Relaxed structures: IrSr on amorphous HfO2

The learned potential PET-MAD made the oxide and the electrode by melting and quenching. DFT then relaxed the atoms toward forces of 0.1 eV/Å.

A periodic stack of oxide and electrode (Hf42Ir17O84Sr17), relaxed in r2SCAN:
160
Lattice="10.5 0 0 0 10.5 0 0 0 24.5461" pbc="T T T"
Hf 6.755 3.057 0.295
O 3.538 3.968 0.289
O 1.776 6.376 0.338
Hf 5.836 10.416 0.501
Hf 6.064 7.087 0.684
O 7.27 8.97 0.734
O 4.551 8.826 0.808
O 1.735 8.882 0.803
O 4.24 6.298 1.01
O 5.111 1.801 1.113
O 8.457 3.865 1.112
O 9.781 8.441 1.108
O 2.337 1.157 1.279
O 10.23 5.544 1.254
Hf 0.018 3.566 1.562
Hf 0.46 10.279 1.566
O 7.736 6.359 1.668
Hf 0.798 7.21 1.906
O 5.793 4.127 1.982
Hf 3.833 4.689 2.186
O 0.081 1.723 2.38
O 7.455 2.225 2.47
O 1.838 3.735 2.471
O 5.995 10.337 2.507
Hf 8.157 8.418 2.569
O 9.075 10.269 2.688
O 5.982 7.715 2.805
O 2.68 7.947 2.926
Hf 4.389 9.082 3.027
Hf 7.536 4.456 3.068
Hf 2.267 1.716 3.317
Hf 5.675 1.739 3.371
O 1.36 5.946 3.535
O 3.945 3.009 3.64
O 9.48 3.722 3.635
O 9.799 7.603 3.563
O 3.925 0.486 3.73
Hf 8.957 1.478 3.71
O 1.257 10.358 3.693
O 4.385 5.718 3.904
O 7.718 5.984 4.376
O 6.308 3.557 4.49
O 7.569 8.749 4.488
O 7.116 0.964 4.684
Hf 2.757 6.95 4.678
Hf 0.777 4.419 4.753
O 1.309 2.513 4.891
O 4.421 8.249 4.911
Hf 6.075 7.015 4.993
Hf 4.485 4.088 5.437
O 9.533 0.707 5.488
Hf 9.142 7.184 5.461
Hf 0.843 10.001 5.643
O 2.537 5.061 5.714
O 1.564 8.077 5.787
O 10.233 5.597 6.009
Hf 7.752 10.049 5.986
O 5.402 5.616 6.317
O 9.648 8.927 6.392
O 7.339 7.573 6.519
O 4.481 2.636 6.794
O 2.206 0.206 6.897
O 6.018 10.275 6.987
Hf 4.23 0.725 7.509
Sr 1.493 6.594 7.953
Sr 6.178 4.369 8.441
Sr 6.041 8.194 8.502
Sr 1.137 10.333 9.35
Ir 4.182 0.44 9.987
Ir 3.391 8.603 10.03
Sr 2.881 3.535 10.123
Ir 4.363 6.279 10.197
Ir 7.356 6.376 10.529
Ir 5.713 2.208 10.682
Ir 1.806 6.794 10.871
Ir 9.835 6.954 10.858
Sr 9.078 4.002 11.039
Sr 7.744 10.299 11.255
Ir 5.78 4.679 11.621
Ir 3.405 5.418 12.456
Sr 5.355 7.981 12.642
Ir 6.679 2.59 12.997
Ir 8.738 7.024 13.02
Sr 1.199 8.567 13.179
Sr 3.746 2.136 13.256
Ir 7.736 4.902 13.634
Sr 9.55 1.638 14.024
Ir 6.678 0.433 14.079
Ir 8.244 9.106 14.108
Ir 5.234 4.656 14.205
Sr 0.566 5.282 14.563
Ir 3.462 6.582 14.688
Sr 6.978 6.814 15.857
Sr 4.167 9.897 16.068
Sr 6.652 2.74 16.238
Ir 2.284 7.584 16.626
Sr 9.811 9.11 16.862
Sr 3.792 4.929 17.106
O 1.199 4.36 17.24
O 2.981 1.402 17.256
O 9.375 6.65 17.405
Hf 1.237 2.431 17.574
O 7.404 8.284 17.912
O 5.517 0.16 18.102
Hf 0.688 6.136 18.127
O 6.672 5.476 18.289
O 10.116 2.025 18.53
O 5.248 3.056 18.608
Hf 4.102 1.348 18.911
Hf 8.127 6.692 19.012
Hf 2.705 8.076 19.052
Hf 6.832 9.626 19.227
O 8.987 10.182 19.223
O 2.5 2.826 19.371
O 2.607 5.929 19.413
O 0.756 8.006 19.622
O 3.039 10.054 19.563
O 9.721 5.662 19.737
Hf 6.277 4.292 19.811
Hf 8.973 1.547 20.101
O 7.977 3.359 20.16
O 5.554 8.479 20.296
O 6.977 0.925 20.391
O 8.169 8.202 20.537
Hf 2.732 4.326 20.629
Hf 10.062 9.115 20.769
O 7.275 5.838 20.943
O 4.413 1.212 21.023
O 0.861 0.194 21.135
O 4.757 4.724 21.088
O 10.077 2.66 21.407
Hf 9.351 4.58 21.426
O 0.979 4.695 21.416
Hf 2.868 10.428 21.594
Hf 6.543 7.636 21.835
O 9.018 0.325 21.997
Hf 6.101 1.052 22.208
O 2.867 8.729 22.459
O 2.937 3.499 22.582
O 10.053 8.491 22.627
O 6.742 9.562 22.706
Hf 0.135 1.381 22.821
O 2.985 6.033 22.789
O 10.082 5.73 23.042
O 2.058 1.042 23.114
O 5.514 2.894 23.134
O 8.235 3.953 23.112
Hf 4.618 4.874 23.166
O 5.149 7.119 23.243
Hf 1.424 4.92 23.419
O 4.528 0.408 23.465
O 7.789 7.282 23.556
Hf 8.695 9.352 23.69
O 7.205 1.161 24.097
O 0.585 3.13 24.208
Hf 3.106 7.753 24.161
Hf 3.393 1.997 24.275
O 6.361 5.132 24.301
Hf 8.595 5.559 24.36
O 9.974 0.362 24.454

A periodic stack of oxide and electrode (Hf42Ir17O84Sr17), relaxed in r2SCAN:
160
Lattice="10.5 0 0 0 10.5 0 0 0 24.5985" pbc="T T T"
O 5.103 3.885 0.121
Hf 0.628 4.027 0.109
O 4.544 9.459 0.104
O 7.317 5.662 0.407
O 9.231 7.526 0.353
Hf 1.038 0.377 0.591
Hf 4.267 5.742 0.646
O 7.118 9.34 0.584
Hf 0.837 7.182 0.766
O 2.954 7.387 0.775
O 9.492 10.368 0.813
Hf 7.71 3.761 1.131
O 5.149 1.309 1.222
Hf 3.656 2.771 1.237
Hf 7.333 7.481 1.24
O 1.698 3.056 1.734
O 9.56 3.726 1.696
O 0.748 5.454 1.708
O 2.407 9.863 1.9
O 5.392 7.124 1.967
O 7.522 1.905 2.064
Hf 4.069 8.859 2.089
O 3.871 4.637 2.27
O 0.356 7.968 2.539
O 0.602 0.684 2.601
Hf 9.099 0.722 2.786
O 6.998 4.531 2.99
O 7.927 7.291 3.098
Hf 5.916 1.299 3.183
O 4.136 2.342 3.218
Hf 0.463 3.879 3.252
O 4.865 10.102 3.463
O 7.423 0.009 3.739
Hf 1.262 9.507 3.652
O 3.182 8.192 3.839
O 9.471 2.425 3.891
O 1.864 5.249 4.144
Hf 9.728 7.147 4.148
Hf 3.469 3.97 4.245
Hf 6.227 6.315 4.17
O 9.689 9.671 4.153
O 9.605 5.152 4.27
O 1.742 2.798 4.54
Hf 8.035 3.68 4.718
O 6.492 2.327 4.94
O 4.395 5.709 4.863
O 6.012 8.108 4.993
O 2.391 10.433 5.038
O 0.887 7.851 5.102
Hf 2.525 6.779 5.303
Hf 7.912 9.473 5.424
Hf 4.362 9.413 5.488
O 7.017 5.268 5.629
O 8.671 7.632 5.758
O 3.969 3.002 6.043
Hf 2.32 1.652 6.073
O 6.129 10.254 6.289
O 8.939 3.363 6.462
O 3.554 7.993 6.584
Hf 5.596 1.707 6.779
O 8.733 10.488 6.919
O 3.873 0.522 6.959
O 0.913 1.776 7.424
Sr 8.767 5.617 7.481
Sr 4.975 5.224 7.602
Hf 9.257 1.843 7.673
Sr 7.037 9.522 8.774
Sr 1.839 7.34 8.94
Ir 6.724 2.179 8.991
Sr 1.472 3.642 9.164
Sr 3.449 0.468 9.352
Ir 8.954 3.135 9.97
Ir 4.628 3.288 10.055
Ir 7.094 5.068 10.124
Ir 5.479 7.124 10.305
Ir 9.77 5.53 10.388
Ir 3.713 5.48 10.655
Ir 7.876 7.262 10.977
Ir 5.721 0.765 11.069
Ir 6.801 3.033 11.566
Ir 1.53 5.784 11.56
Sr 8.873 0.329 11.74
Ir 6.294 9.036 11.929
Ir 10.208 7.465 12.029
Sr 3.303 8.496 12.37
Sr 3.407 2.533 12.613
Sr 9.308 4.407 13.114
Sr 5.74 5.685 13.091
Ir 8.297 7.844 13.572
Ir 5.541 0.222 13.716
Ir 6.412 2.45 13.874
Ir 6.02 8.417 14.58
Sr 0.836 7.147 14.88
Sr 8.013 10.368 15.452
Sr 4.4 3.304 16.234
Sr 7.945 6.976 16.663
Sr 3.969 9.203 16.697
O 1.518 8.481 16.828
Sr 9.508 2.6 17.404
O 8.75 9.312 17.686
O 0.59 0.683 17.841
O 3.847 1.41 17.814
O 2.857 5.625 17.967
Hf 0.428 9.163 18.255
O 5.163 3.852 18.5
Hf 1.008 5.392 18.456
O 7.483 1.486 18.646
O 10.182 7.006 18.594
O 1.257 3.247 18.787
Hf 2.136 1.387 18.916
Hf 4.592 5.871 18.973
O 4.344 7.96 19.089
Hf 5.492 1.936 19.194
O 9.385 4.184 19.263
Hf 7.844 10.034 19.305
O 2.071 9.802 19.548
O 5.761 10.329 19.526
O 6.593 5.881 19.818
O 9.698 9.804 20.145
Hf 4.083 9.542 20.298
O 3.817 1.32 20.376
Hf 9.402 7.487 20.433
O 7.494 8.271 20.39
Hf 7.74 4.346 20.458
O 1.32 5.229 20.529
Hf 0.34 3.427 20.727
O 6.33 2.87 20.846
O 1.294 1.613 20.868
O 4.185 5.869 20.895
O 9.077 5.684 21.377
O 9.039 2.794 21.459
Hf 0.815 9.391 21.561
Hf 6.049 6.966 21.669
O 4.901 8.649 21.885
O 2.135 7.437 22.127
O 2.783 10.079 22.124
O 3.794 3.608 22.153
Hf 2.574 5.41 22.217
Hf 2.863 1.777 22.302
O 6.814 5.009 22.332
O 9.827 8.088 22.347
O 1.274 3.585 22.565
O 10.165 0.145 22.801
Hf 5.671 3.317 22.775
O 4.896 1.375 22.889
O 7.623 0.205 22.977
O 7.373 7.565 23.106
Hf 8.981 1.865 23.197
Hf 8.788 5.993 23.386
O 4.513 6.594 23.352
Hf 3.344 8.438 23.393
Hf 8.84 9.274 23.735
O 0.341 5.917 23.751
O 9.05 4.024 23.884
O 7.132 2.388 24.069
O 1.32 9.05 24.194
Hf 5.981 0.369 24.254
O 2.621 1.546 24.345
O 2.651 4.836 24.346
O 0.022 2.051 24.467

A periodic stack of oxide and electrode (Hf42Ir17O84Sr17), relaxed in r2SCAN:
160
Lattice="10.5 0 0 0 10.5 0 0 0 24.3654" pbc="T T T"
Hf 5.646 1.54 0.01
Hf 8.393 9.469 0.169
Hf 3.356 9.251 0.261
Hf 5.572 6.966 0.466
O 9.799 8.013 0.524
O 2.001 0.299 0.807
O 4.674 3.082 0.826
O 1.658 5.382 0.958
O 7.092 5.634 1.178
O 6.875 8.532 1.156
O 7.092 0.712 1.337
O 1.707 8.168 1.273
O 4.511 0.334 1.392
O 4.34 5.51 1.41
O 10.338 2.139 1.719
O 9.501 4.765 1.686
O 4.454 8.21 1.815
O 9.143 9.925 2.115
O 2.396 2.613 2.224
Hf 0.8 3.982 2.296
Hf 2.938 6.795 2.265
Hf 10.405 8.358 2.518
Hf 4.206 3.754 2.632
Hf 5.932 9.776 2.562
Hf 2.744 0.694 2.805
Hf 8.621 1.411 2.763
Hf 7.788 5.176 3.046
O 8.022 3.232 3.2
O 2.641 4.906 3.247
O 1.291 9.84 3.198
O 9.066 6.837 3.325
O 5.732 4.764 3.513
O 1.302 7.107 3.595
O 4.172 10.011 3.781
O 6.73 0.784 3.91
O 4.229 2.417 4.234
O 0.425 4.248 4.234
O 4.025 6.934 4.221
O 6.569 8.712 4.228
O 9.325 0.929 4.602
O 9.841 8.856 4.654
O 1.921 1.199 4.752
Hf 1.571 5.681 4.955
O 7.392 5.862 5.1
Hf 1.039 9.908 5.216
Hf 4.495 8.647 5.306
Hf 5.302 5.496 5.374
Hf 8.967 7.124 5.351
Hf 7.703 10.042 5.387
Hf 5.689 1.775 5.643
Hf 2.66 2.704 5.894
O 3.147 4.731 5.89
O 2.596 8.933 5.982
O 5.798 3.725 6.232
O 0.068 6.293 6.218
O 5.708 10.15 6.261
O 7.601 1.399 6.425
Hf 9.716 1.865 6.533
O 5.126 7.121 6.592
O 8.225 8.499 6.653
O 0.058 0.157 6.846
O 0.887 2.955 6.836
O 4.006 1.755 6.92
Sr 6.641 7.846 8.408
Sr 10.105 4.961 8.518
Sr 6.043 3.878 8.741
Sr 10.001 9.265 8.805
Sr 4.146 0.15 8.953
Sr 2.892 6.965 8.969
Sr 1.317 2.103 10.371
Ir 7.94 5.436 10.712
Ir 5.398 6.628 10.718
Ir 10.374 7.046 10.765
Sr 7.729 1.139 10.92
Ir 3.9 4.628 10.961
Ir 1.516 5.209 11.022
Ir 1.555 9.385 10.963
Ir 7.927 7.861 11.146
Ir 4.666 2.312 11.198
Ir 5.338 9.009 11.598
Ir 3.423 0.31 11.898
Ir 6.552 3.82 11.929
Ir 9.753 9.442 11.995
Sr 2.792 7.37 12.549
Sr 9.745 4.201 12.86
Ir 1.046 0.514 13.009
Ir 5.652 0.72 13.146
Ir 7.415 9.413 13.085
Sr 6.366 6.513 13.447
Sr 3.075 3.261 13.538
Ir 9.093 0.823 13.77
Ir 7.397 2.571 13.921
Sr 10.095 8.392 14.788
Sr 3.315 10.323 14.94
Sr 6.898 0.085 16.038
Sr 10.289 1.892 16.297
Sr 6.241 4.061 16.393
O 2.132 0.85 16.994
O 0.313 8.148 17.306
O 3.873 3.589 17.799
O 5.565 6.152 17.868
O 5.051 0.76 17.997
O 3.428 8.958 18.012
Hf 1.504 9.608 18.015
O 6.988 8.866 18.113
O 7.736 1.001 18.244
O 8.93 5.919 18.218
Hf 3.36 1.737 18.364
O 10.243 0.162 18.542
O 10.2 2.988 18.561
O 7.121 3.53 18.575
Hf 3.85 5.389 18.642
O 1.959 5.984 18.672
Hf 0.236 6.89 18.932
Hf 7.105 6.947 18.932
Hf 5.048 9.322 19.066
Hf 8.453 9.986 19.307
Hf 8.809 4.252 19.394
Hf 6.332 1.881 19.457
O 2.043 0.618 19.649
O 1.205 8.518 19.768
Hf 0.217 1.704 19.989
O 8.879 7.963 19.951
O 4.334 2.016 20.181
O 6.545 10.478 20.307
O 4.628 5.118 20.367
O 7.452 5.545 20.41
O 6.026 7.915 20.401
O 10.217 5.58 20.597
O 1.662 3.059 20.792
O 9.146 0.627 20.879
O 4.006 9.504 20.877
O 9.508 3.124 21.059
O 6.884 2.792 21.232
Hf 2.009 9.489 21.322
Hf 5.952 4.668 21.77
Hf 3.205 2.042 21.898
Hf 8.867 6.915 21.851
Hf 5.961 9.315 22.002
Hf 0.586 4.268 22.103
O 1.443 0.751 22.247
Hf 8.401 1.857 22.465
O 4.443 3.439 22.594
O 2.024 5.616 22.644
O 7.755 8.402 22.723
O 7.538 5.588 22.832
O 6.95 0.373 23.048
O 4.226 0.697 23.112
O 2.228 8.63 23.068
O 5.021 5.788 23.238
O 9.97 5.721 23.287
O 1.979 3.067 23.478
O 9.867 3.125 23.471
O 5.014 8.577 23.582
O 9.512 0.555 23.759
Hf 1.048 7.1 23.848
O 7.278 2.937 23.912
Hf 3.386 4.788 23.964
Hf 0.732 1.514 24.247
Hf 8.472 4.603 24.323
